Relaxed structures from a DFT study of B on Al's site at the I1 stacking fault on (0001) in AlN (P63mc)

They can include metastable forms and reference structures, such as a clean host or a free molecule. Learned potentials proposed many of the starting structures, and made any amorphous part.

A guest at one site (Al131BN132), relaxed in r2SCAN:
264
Lattice="9.3213 -5.3817 0 0 10.7633 0 -1.5536 0.8969 27.4203" pbc="T T T"
N 4.662 -2.691 1.886
N 7.768 -2.69 1.885
N 0 0 1.885
N 3.108 0 1.885
N 6.216 0 1.886
N 1.554 2.692 1.885
N 4.662 2.692 1.885
N 7.767 2.691 1.886
N 0.001 5.383 1.886
N 3.108 5.383 1.886
N 6.214 5.382 1.886
N 1.554 8.072 1.885
Al 7.767 -4.484 2.479
Al 3.108 -1.795 2.479
Al 6.215 -1.794 2.482
Al 1.554 0.897 2.477
Al 4.662 0.898 2.479
Al 7.768 0.897 2.482
Al 0 3.589 2.479
Al 3.109 3.589 2.479
Al 6.215 3.588 2.482
Al 1.554 6.279 2.482
Al 4.661 6.279 2.482
Al 0 8.969 2.479
N 7.767 -4.483 4.378
N 6.214 -1.793 4.384
N 1.554 0.897 4.376
N 4.663 0.899 4.378
N 7.768 0.897 4.383
N -0.001 3.589 4.378
N 3.109 3.589 4.378
N 6.215 3.588 4.384
N 1.554 6.279 4.384
N 4.661 6.279 4.383
N 0.001 8.968 4.378
N 3.107 8.968 4.378
Al 4.659 -2.69 4.977
Al 7.769 -2.691 4.977
Al 3.109 -0.001 4.967
Al 6.214 0.002 4.977
Al 1.554 2.693 4.967
Al 4.66 2.691 4.977
Al 7.77 2.692 4.977
Al 0 5.38 4.977
Al 3.108 5.38 4.977
Al 6.216 5.383 4.977
Al 1.554 8.074 4.977
Al -0.001 10.763 4.967
N 4.658 -2.689 6.879
N 7.771 -2.692 6.88
N 3.109 -0.001 6.862
N 6.212 0.003 6.879
N 1.554 2.693 6.862
N 4.658 2.69 6.88
N 7.771 2.692 6.879
N 0 5.379 6.879
N 3.108 5.379 6.879
N 6.217 5.384 6.879
N 1.554 8.076 6.88
N -0.001 10.763 6.862
Al 1.554 0.897 7.443
Al 7.776 -4.488 7.475
Al 3.106 -1.785 7.474
Al 6.215 -1.794 7.467
Al 4.653 0.894 7.474
Al 7.768 0.897 7.471
Al 0.007 3.583 7.475
Al 3.101 3.583 7.474
Al 6.214 3.588 7.467
Al 1.554 6.28 7.467
Al 4.661 6.279 7.471
Al 0.002 8.979 7.475
N 1.554 0.897 9.319
N 7.787 -4.49 9.38
N 3.103 -1.775 9.38
N 6.216 -1.794 9.365
N 4.643 0.892 9.38
N 7.768 0.897 9.373
N 0.015 3.575 9.38
N 3.093 3.575 9.38
N 6.214 3.588 9.365
N 1.554 6.28 9.365
N 4.661 6.279 9.373
N 0.005 8.989 9.38
Al 4.655 -2.682 9.957
Al 7.769 -2.691 9.958
Al 0.044 0.026 9.987
Al 3.064 0.026 9.987
Al 6.205 0.002 9.957
Al 1.554 2.641 9.987
Al 4.661 2.691 9.958
Al 7.775 2.699 9.957
Al 0.004 5.372 9.957
Al 3.104 5.372 9.957
Al 6.225 5.384 9.957
Al 1.554 8.074 9.958
N 4.635 -2.666 11.852
N 7.761 -2.686 11.851
N 6.181 0.011 11.852
N 0.18 0.104 11.911
N 2.928 0.104 11.911
N 1.554 2.484 11.911
N 4.669 2.696 11.851
N 7.794 2.716 11.852
N 0.009 5.347 11.852
N 3.1 5.347 11.852
N 6.249 5.393 11.852
N 1.554 8.064 11.851
Al 7.824 -4.472 12.442
Al 3.069 -1.751 12.442
Al 6.206 -1.788 12.441
Al 4.605 0.909 12.442
Al 7.768 0.897 12.433
Al 0.018 3.534 12.442
Al 3.09 3.534 12.442
Al 6.224 3.593 12.441
Al 1.554 6.269 12.441
Al 4.661 6.279 12.433
Al 0.039 9.012 12.442
B 1.554 0.897 12.461
N 1.554 0.897 14.142
N 7.772 -4.487 14.343
N 3.108 -1.789 14.343
N 6.216 -1.794 14.346
N 4.657 0.895 14.343
N 7.768 0.897 14.341
N 0.005 3.586 14.343
N 3.103 3.586 14.343
N 6.213 3.587 14.346
N 1.554 6.281 14.346
N 4.661 6.279 14.341
N 0 8.975 14.343
Al 6.219 -3.589 14.943
Al 1.554 -0.872 14.896
Al 4.662 -0.897 14.946
Al 7.772 -0.899 14.943
Al 0.022 1.782 14.896
Al 3.086 1.782 14.896
Al 6.211 1.792 14.943
Al 1.554 4.487 14.946
Al 4.658 4.483 14.943
Al 7.767 4.484 14.946
Al 0.001 7.18 14.943
Al 3.107 7.18 14.943
N 6.217 -3.589 16.841
N 1.554 -0.879 16.807
N 4.663 -0.897 16.84
N 7.771 -0.898 16.841
N 0.016 1.786 16.807
N 3.093 1.786 16.807
N 6.212 1.793 16.841
N 1.554 4.487 16.84
N 4.659 4.484 16.841
N 7.767 4.484 16.84
N 0.001 7.179 16.841
N 3.107 7.179 16.841
Al 7.776 -4.483 17.42
Al 3.103 -1.787 17.42
Al 6.216 -1.794 17.432
Al 1.554 0.897 17.435
Al 4.654 0.898 17.42
Al 7.768 0.897 17.432
Al 0.004 3.581 17.42
Al 3.105 3.581 17.42
Al 6.214 3.588 17.431
Al 1.554 6.28 17.432
Al 4.661 6.279 17.432
Al 0.005 8.976 17.42
N 7.772 -4.482 19.323
N 3.104 -1.791 19.323
N 6.214 -1.793 19.33
N 1.554 0.897 19.33
N 4.657 0.9 19.323
N 7.768 0.897 19.33
N 0.001 3.584 19.323
N 3.107 3.584 19.323
N 6.215 3.589 19.33
N 1.554 6.278 19.33
N 4.661 6.279 19.33
N 0.004 8.972 19.323
Al 6.216 -3.588 19.92
Al 1.554 -0.896 19.925
Al 4.659 -0.895 19.918
Al 7.77 -0.898 19.92
Al 0.001 1.794 19.925
Al 3.107 1.794 19.925
Al 6.213 1.794 19.92
Al 1.554 4.483 19.918
Al 4.66 4.484 19.92
Al 7.77 4.486 19.918
Al 0.001 7.178 19.92
Al 3.107 7.178 19.92
N 6.216 -3.588 21.821
N 1.554 -0.896 21.823
N 4.66 -0.896 21.82
N 7.769 -0.897 21.821
N 0.001 1.794 21.824
N 3.107 1.794 21.823
N 6.214 1.794 21.821
N 1.554 4.484 21.82
N 4.66 4.485 21.821
N 7.769 4.486 21.82
N 0 7.177 21.821
N 3.108 7.177 21.821
Al 7.768 -4.485 22.417
Al 3.108 -1.793 22.417
Al 6.215 -1.794 22.414
Al 1.554 0.897 22.418
Al 4.661 0.897 22.417
Al 7.768 0.897 22.414
Al 0.001 3.588 22.417
Al 3.107 3.588 22.417
Al 6.215 3.588 22.414
Al 1.554 6.279 22.414
Al 4.661 6.279 22.414
Al 0 8.97 22.417
N 7.768 -4.485 24.317
N 3.108 -1.793 24.316
N 6.215 -1.793 24.315
N 1.554 0.897 24.318
N 4.661 0.897 24.316
N 7.768 0.897 24.315
N 0.001 3.588 24.317
N 3.107 3.588 24.317
N 6.215 3.588 24.315
N 1.554 6.279 24.315
N 4.661 6.279 24.315
N 0 8.97 24.317
Al 6.214 -3.587 24.91
Al 1.554 -0.897 24.911
Al 4.661 -0.897 24.911
Al 7.768 -0.896 24.91
Al 0 1.794 24.911
Al 3.108 1.794 24.911
Al 6.215 1.794 24.91
Al 1.554 4.486 24.911
Al 4.662 4.485 24.91
Al 7.768 4.485 24.911
Al 0.001 7.176 24.91
Al 3.108 7.176 24.91
N 6.214 -3.587 26.811
N 1.554 -0.897 26.811
N 4.661 -0.897 26.811
N 7.768 -0.896 26.811
N 0 1.794 26.811
N 3.108 1.794 26.811
N 6.215 1.794 26.811
N 1.554 4.486 26.811
N 4.661 4.485 26.81
N 7.768 4.485 26.811
N 0.001 7.176 26.81
N 3.108 7.176 26.811
Al 3.108 -1.794 27.406
Al 6.214 -1.793 27.405
Al -1.554 0.897 27.405
Al 1.554 0.897 27.405
Al 4.662 0.897 27.406
Al 0 3.589 27.405
Al 3.108 3.589 27.405
Al 6.214 3.588 27.406
Al -1.553 6.279 27.406
Al 1.554 6.28 27.406
Al 4.661 6.279 27.406
Al 0 8.969 27.405

A guest at one site (Al131BN132), relaxed in r2SCAN:
264
Lattice="9.3213 -5.3817 0 0 10.7633 0 -1.5536 0.8969 27.4203" pbc="T T T"
N 4.661 -2.691 1.881
N 7.768 -2.691 1.881
N 0.001 -0.001 1.882
N 3.108 -0.001 1.882
N 6.215 0 1.881
N 1.555 2.691 1.882
N 4.662 2.691 1.881
N 7.768 2.69 1.881
N 0.001 5.382 1.881
N 3.108 5.381 1.881
N 6.215 5.381 1.881
N 1.554 8.072 1.881
Al 7.768 -4.485 2.475
Al 3.108 -1.795 2.476
Al 6.214 -1.794 2.476
Al 1.554 0.897 2.475
Al 4.662 0.897 2.476
Al 7.768 0.897 2.475
Al 0.001 3.588 2.475
Al 3.108 3.588 2.476
Al 6.215 3.587 2.476
Al 1.554 6.278 2.476
Al 4.661 6.278 2.475
Al 0.001 8.968 2.476
N 7.768 -4.485 4.375
N 3.108 -1.795 4.376
N 6.214 -1.794 4.377
N 1.554 0.897 4.375
N 4.661 0.897 4.376
N 7.768 0.896 4.376
N 0.001 3.587 4.375
N 3.109 3.588 4.377
N 6.215 3.587 4.376
N 1.555 6.278 4.376
N 4.661 6.279 4.376
N 0.001 8.968 4.377
Al 4.661 -2.691 4.972
Al 7.768 -2.691 4.969
Al 0.001 -0.001 4.969
Al 3.108 0 4.97
Al 6.215 0 4.972
Al 1.554 2.691 4.969
Al 4.662 2.691 4.972
Al 7.768 2.69 4.972
Al 0.001 5.381 4.97
Al 3.108 5.382 4.972
Al 6.215 5.381 4.97
Al 1.554 8.072 4.972
N 4.66 -2.691 6.873
N 7.768 -2.691 6.868
N 0.001 -0.001 6.868
N 3.107 0 6.869
N 6.214 0 6.873
N 1.555 2.691 6.868
N 4.662 2.691 6.873
N 7.768 2.689 6.873
N 0.001 5.381 6.869
N 3.109 5.382 6.873
N 6.215 5.382 6.869
N 1.555 8.071 6.873
Al 7.769 -4.485 7.463
Al 3.107 -1.792 7.467
Al 6.215 -1.794 7.464
Al 1.554 0.897 7.463
Al 4.659 0.896 7.467
Al 7.77 0.894 7.467
Al 0.001 3.587 7.463
Al 3.108 3.587 7.464
Al 6.216 3.59 7.467
Al 1.553 6.276 7.467
Al 4.664 6.278 7.467
Al 0.001 8.969 7.464
N 7.772 -4.483 9.361
N 3.104 -1.789 9.369
N 6.215 -1.794 9.364
N 1.551 0.898 9.361
N 4.655 0.897 9.369
N 7.771 0.891 9.369
N 0.001 3.584 9.361
N 3.108 3.588 9.364
N 6.218 3.593 9.369
N 1.551 6.273 9.369
N 4.668 6.278 9.369
N 0.001 8.969 9.364
Al 4.659 -2.688 9.956
Al 7.769 -2.692 9.958
Al 0.001 0 9.958
Al 3.096 0.006 9.971
Al 6.211 0 9.956
Al 1.553 2.69 9.958
Al 4.664 2.694 9.956
Al 7.77 2.687 9.956
Al 0.001 5.368 9.971
Al 3.112 5.382 9.956
Al 6.227 5.388 9.971
Al 1.553 8.068 9.956
N 4.652 -2.682 11.854
N 7.765 -2.689 11.856
N 3.078 0.016 11.882
N 6.203 0.003 11.854
N 1.558 2.692 11.856
N 4.67 2.699 11.854
N 7.772 2.678 11.854
N 0.001 5.347 11.881
N 3.12 5.385 11.854
N 6.244 5.398 11.882
N 1.551 8.06 11.854
N 0.001 10.759 11.856
Al 6.208 -1.79 12.441
Al 4.649 0.906 12.448
Al 7.766 0.881 12.448
Al 3.115 3.591 12.441
Al 6.229 3.593 12.448
Al 1.556 6.263 12.448
Al 4.673 6.288 12.448
Al 0.001 8.961 12.441
Al 3.094 8.975 12.448
Al 7.807 -4.463 12.488
Al 1.515 0.919 12.488
Al 0.001 3.542 12.488
N 6.205 -1.789 14.346
N 3.118 3.593 14.346
N 0.001 8.957 14.346
N 7.94 -4.386 14.426
N 3.078 -1.772 14.356
N 4.628 0.911 14.356
N 7.773 0.86 14.356
N 1.382 0.996 14.426
N 0.001 3.389 14.426
N 6.244 3.609 14.356
N 1.55 6.242 14.356
N 4.695 6.292 14.356
Al 6.268 -3.569 14.96
Al 7.779 -0.953 14.96
Al 1.511 -0.861 14.96
Al 4.649 -0.89 14.953
B 0.001 1.793 14.975
Al 3.054 1.812 14.96
Al 6.215 1.793 14.953
Al 1.544 4.428 14.96
Al 4.673 4.491 14.953
Al 7.812 4.521 14.96
Al 0.001 7.161 14.953
Al 3.108 7.175 14.953
N 0.001 1.793 16.638
N 6.217 -3.582 16.847
N 4.657 -0.895 16.846
N 7.764 -0.902 16.847
N 3.106 1.8 16.847
N 6.215 1.793 16.846
N 1.559 4.479 16.847
N 4.665 4.486 16.846
N 7.775 4.483 16.847
N 0.001 7.171 16.846
N 3.108 7.175 16.846
N 1.548 9.864 16.847
Al 7.789 -4.473 17.378
Al 3.103 -1.792 17.433
Al 6.21 -1.792 17.439
Al 1.533 0.908 17.378
Al 4.657 0.899 17.433
Al 7.768 0.892 17.433
Al 0.001 3.563 17.378
Al 3.112 3.59 17.439
Al 6.219 3.589 17.434
Al 1.554 6.273 17.433
Al 4.665 6.281 17.433
Al 0.001 8.963 17.439
N 7.784 -4.476 19.293
N 3.106 -1.793 19.331
N 6.212 -1.793 19.332
N 1.539 0.905 19.293
N 4.659 0.898 19.331
N 7.769 0.894 19.331
N 0.001 3.57 19.293
N 3.11 3.589 19.332
N 6.217 3.589 19.331
N 1.554 6.275 19.331
N 4.664 6.279 19.331
N 0.001 8.966 19.332
Al 6.223 -3.589 19.909
Al 1.551 -0.889 19.909
Al 4.66 -0.896 19.924
Al 7.774 -0.904 19.909
Al 0.001 1.793 19.921
Al 3.099 1.792 19.909
Al 6.215 1.793 19.923
Al 1.549 4.478 19.909
Al 4.663 4.485 19.924
Al 7.771 4.492 19.909
Al 0.001 7.173 19.924
Al 3.108 7.175 19.923
N 6.219 -3.591 21.813
N 1.554 -0.892 21.812
N 4.662 -0.898 21.822
N 7.773 -0.9 21.812
N 0.001 1.793 21.817
N 3.103 1.791 21.812
N 6.215 1.793 21.821
N 1.55 4.482 21.812
N 4.661 4.484 21.822
N 7.769 4.489 21.813
N 0.001 7.176 21.822
N 3.108 7.175 21.821
Al 7.769 -4.485 22.415
Al 3.106 -1.793 22.411
Al 6.217 -1.796 22.408
Al 1.554 0.897 22.415
Al 4.659 0.897 22.411
Al 7.769 0.894 22.411
Al 0.001 3.587 22.415
Al 3.105 3.586 22.408
Al 6.216 3.589 22.411
Al 1.554 6.276 22.411
Al 4.663 6.279 22.411
Al 0.001 8.972 22.408
N 7.769 -4.485 24.314
N 3.106 -1.794 24.311
N 6.216 -1.795 24.31
N 1.554 0.897 24.313
N 4.66 0.897 24.311
N 7.768 0.895 24.312
N 0.001 3.587 24.313
N 3.107 3.587 24.31
N 6.216 3.588 24.312
N 1.554 6.277 24.311
N 4.662 6.279 24.312
N 0.001 8.97 24.31
Al 6.215 -3.588 24.907
Al 1.554 -0.897 24.907
Al 4.661 -0.897 24.904
Al 7.768 -0.898 24.907
Al 0.001 1.793 24.909
Al 3.108 1.794 24.907
Al 6.215 1.793 24.905
Al 1.555 4.484 24.907
Al 4.661 4.484 24.904
Al 7.769 4.484 24.907
Al 0.001 7.175 24.904
Al 3.108 7.175 24.905
N 6.215 -3.588 26.807
N 1.554 -0.897 26.807
N 4.661 -0.897 26.805
N 7.768 -0.897 26.807
N 0.001 1.793 26.808
N 3.108 1.794 26.807
N 6.215 1.793 26.806
N 1.554 4.484 26.807
N 4.661 4.484 26.805
N 7.769 4.484 26.807
N 0.001 7.175 26.805
N 3.108 7.175 26.806
Al 3.108 -1.794 27.4
Al 6.214 -1.794 27.401
Al -1.553 0.896 27.402
Al 1.554 0.896 27.402
Al 4.661 0.896 27.4
Al 0.001 3.588 27.402
Al 3.108 3.588 27.401
Al 6.215 3.587 27.4
Al -1.553 6.279 27.4
Al 1.554 6.278 27.4
Al 4.661 6.278 27.4
Al 0.001 8.969 27.401

A guest at one site (Al131BN132), relaxed in r2SCAN:
264
Lattice="9.3213 -5.3817 0 0 10.7633 0 -1.5536 0.8969 27.4203" pbc="T T T"
N 4.661 -2.691 1.893
N 7.767 -2.692 1.888
N 3.109 -0.001 1.888
N 6.215 0 1.895
N 1.554 2.691 1.886
N 4.662 2.69 1.888
N 7.768 2.691 1.893
N 0 5.383 1.888
N 3.107 5.383 1.888
N 6.214 5.381 1.894
N 1.554 8.073 1.894
N -0.002 10.763 1.888
Al 7.769 -4.484 2.487
Al 3.108 -1.792 2.487
Al 6.215 -1.795 2.487
Al 1.554 0.895 2.478
Al 4.66 0.897 2.487
Al 7.77 0.897 2.487
Al -0.001 3.588 2.478
Al 3.108 3.588 2.478
Al 6.213 3.586 2.487
Al 1.554 6.277 2.487
Al 4.659 6.278 2.487
Al -0.001 8.971 2.487
N 7.771 -4.483 4.39
N 3.108 -1.79 4.389
N 6.217 -1.796 4.389
N 1.554 0.895 4.373
N 4.658 0.898 4.39
N 7.771 0.896 4.389
N -0.001 3.588 4.373
N 3.108 3.588 4.373
N 6.212 3.585 4.389
N 1.554 6.275 4.39
N 4.657 6.277 4.389
N -0.001 8.973 4.389
Al 4.661 -2.691 4.981
Al 7.776 -2.687 4.985
Al 0.007 0.005 4.985
Al 3.1 0.005 4.985
Al 6.214 0 4.977
Al 1.554 2.691 4.956
Al 4.652 2.694 4.985
Al 7.768 2.691 4.981
Al 0.001 5.373 4.985
Al 3.106 5.373 4.985
Al 6.215 5.382 4.977
Al 1.554 8.072 4.977
N 1.554 2.691 6.834
N 4.661 -2.691 6.883
N 7.787 -2.685 6.89
N 0.014 0.013 6.89
N 3.093 0.013 6.89
N 6.215 0 6.874
N 4.642 2.696 6.89
N 7.768 2.691 6.883
N 0.005 5.363 6.891
N 3.103 5.362 6.891
N 6.214 5.381 6.874
N 1.554 8.073 6.874
Al 7.767 -4.485 7.466
Al 3.104 -1.784 7.467
Al 6.225 -1.796 7.467
Al 1.554 0.946 7.5
Al 4.661 0.897 7.466
Al 7.775 0.889 7.467
Al 0.042 3.563 7.5
Al 3.065 3.563 7.5
Al 6.204 3.586 7.467
Al 1.554 6.279 7.466
Al 4.654 6.27 7.467
Al 0.004 8.979 7.467
N 3.1 -1.758 9.362
N 6.249 -1.806 9.362
N 4.672 0.89 9.357
N 7.795 0.873 9.362
N 1.554 1.102 9.427
N 0.178 3.485 9.427
N 2.93 3.485 9.427
N 6.179 3.576 9.362
N 1.554 6.292 9.357
N 4.633 6.254 9.362
N 7.756 6.272 9.357
N 0.007 9.005 9.362
Al 4.661 -2.691 9.942
Al 7.768 2.691 9.942
Al 7.822 -2.709 9.952
Al 6.226 -0.007 9.951
Al 0.011 0.056 9.952
Al 3.096 0.056 9.952
B 1.554 2.691 9.984
Al 4.607 2.672 9.952
Al 0.043 5.344 9.952
Al 3.064 5.344 9.952
Al 6.203 5.375 9.951
Al 1.554 8.086 9.951
N 1.554 2.691 11.639
N 4.661 -2.691 11.837
N 7.771 -2.697 11.839
N -0.004 0.006 11.839
N 3.111 0.006 11.839
N 6.219 -0.003 11.844
N 4.658 2.684 11.839
N 7.768 2.691 11.837
N 0.007 5.382 11.839
N 3.1 5.382 11.839
N 6.21 5.379 11.844
N 1.554 8.078 11.844
Al 3.109 -1.788 12.428
Al 6.219 -1.799 12.428
Al 1.554 0.918 12.373
Al 4.665 0.894 12.435
Al 7.774 0.896 12.428
Al 0.018 3.577 12.373
Al 3.089 3.577 12.373
Al 6.21 3.583 12.428
Al 1.554 6.284 12.435
Al 4.655 6.277 12.428
Al 7.763 6.276 12.435
Al -0.002 8.975 12.428
N 3.109 -1.789 14.338
N 6.217 -1.798 14.338
N 1.554 0.913 14.299
N 4.664 0.895 14.342
N 7.773 0.896 14.338
N 0.014 3.579 14.299
N 3.093 3.579 14.299
N 6.211 3.584 14.338
N 1.554 6.283 14.342
N 4.656 6.278 14.338
N 7.764 6.276 14.342
N -0.002 8.974 14.338
Al 1.554 -0.884 14.927
Al 4.665 -0.898 14.944
Al 7.779 -0.903 14.927
Al 0.002 1.795 14.928
Al 3.106 1.795 14.928
Al 6.217 1.791 14.944
Al 1.554 4.483 14.928
Al 4.65 4.478 14.927
Al 7.764 4.484 14.944
Al 0.001 7.18 14.944
Al 3.106 7.18 14.944
Al 6.211 7.172 14.944
N 1.554 -0.89 16.83
N 4.663 -0.897 16.841
N 7.774 -0.9 16.83
N 0.001 1.795 16.83
N 3.106 1.795 16.83
N 6.215 1.792 16.841
N 1.554 4.483 16.83
N 4.655 4.481 16.83
N 7.766 4.484 16.841
N 0.001 7.177 16.841
N 3.106 7.177 16.841
N 6.213 7.174 16.841
Al 7.769 -4.484 17.43
Al 3.106 -1.791 17.43
Al 6.217 -1.794 17.43
Al 1.554 0.9 17.43
Al 4.66 0.897 17.43
Al 7.77 0.894 17.43
Al 0.002 3.586 17.43
Al 3.105 3.586 17.43
Al 6.211 3.587 17.43
Al 1.554 6.277 17.43
Al 4.659 6.276 17.43
Al 0.001 8.972 17.43
N 7.769 -4.484 19.33
N 3.106 -1.793 19.331
N 6.216 -1.794 19.331
N 1.554 0.898 19.33
N 4.659 0.898 19.33
N 7.768 0.895 19.331
N 0.001 3.587 19.33
N 3.106 3.587 19.33
N 6.213 3.588 19.331
N 1.554 6.277 19.33
N 4.66 6.277 19.331
N 0.001 8.97 19.331
Al 6.214 -3.588 19.924
Al 1.554 -0.896 19.926
Al 4.661 -0.897 19.924
Al 7.768 -0.898 19.926
Al 0 1.794 19.926
Al 3.107 1.794 19.926
Al 6.214 1.794 19.924
Al 1.554 4.484 19.926
Al 4.66 4.484 19.926
Al 7.768 4.485 19.924
Al 0 7.175 19.924
Al 3.107 7.175 19.924
N 6.214 -3.588 21.825
N 1.554 -0.897 21.826
N 4.661 -0.897 21.825
N 7.768 -0.897 21.826
N 0 1.794 21.826
N 3.107 1.794 21.826
N 6.214 1.794 21.825
N 1.554 4.484 21.826
N 4.66 4.484 21.826
N 7.768 4.485 21.825
N 0 7.176 21.825
N 3.107 7.176 21.825
Al 7.767 -4.485 22.42
Al 3.107 -1.794 22.42
Al 6.214 -1.794 22.42
Al 1.554 0.897 22.421
Al 4.661 0.897 22.42
Al 7.768 0.897 22.42
Al 0 3.588 22.421
Al 3.107 3.588 22.421
Al 6.214 3.587 22.42
Al 1.554 6.279 22.42
Al 4.66 6.278 22.419
Al 0 8.969 22.419
N 7.767 -4.485 24.321
N 3.107 -1.794 24.321
N 6.214 -1.794 24.321
N 1.554 0.897 24.321
N 4.661 0.897 24.32
N 7.768 0.897 24.321
N 0 3.588 24.321
N 3.107 3.588 24.321
N 6.214 3.588 24.321
N 1.554 6.279 24.321
N 4.66 6.278 24.32
N 0 8.97 24.32
Al 6.214 -3.588 24.915
Al 1.553 -0.898 24.915
Al 4.66 -0.897 24.915
Al 7.767 -0.897 24.914
Al 0 1.793 24.915
Al 3.108 1.793 24.915
Al 6.214 1.794 24.915
Al 1.554 4.485 24.915
Al 4.661 4.485 24.915
Al 7.768 4.484 24.915
Al 0 7.176 24.915
Al 3.108 7.176 24.915
N 6.213 -3.588 26.815
N 4.66 -0.897 26.816
N 7.767 -0.897 26.815
N 0 1.793 26.815
N 3.108 1.793 26.815
N 6.213 1.794 26.816
N 1.554 4.485 26.815
N 4.661 4.485 26.816
N 7.768 4.484 26.816
N 0 7.176 26.815
N 3.108 7.176 26.816
N 1.553 9.865 26.816
Al 3.107 -1.794 27.412
Al 6.213 -1.795 27.409
Al 1.554 0.896 27.409
Al 4.661 0.897 27.412
Al 0 3.588 27.407
Al 3.108 3.587 27.409
Al 6.214 3.588 27.412
Al -1.554 6.279 27.409
Al 1.554 6.28 27.409
Al 4.661 6.279 27.412
Al 7.767 6.278 27.409
Al 0 8.969 27.412
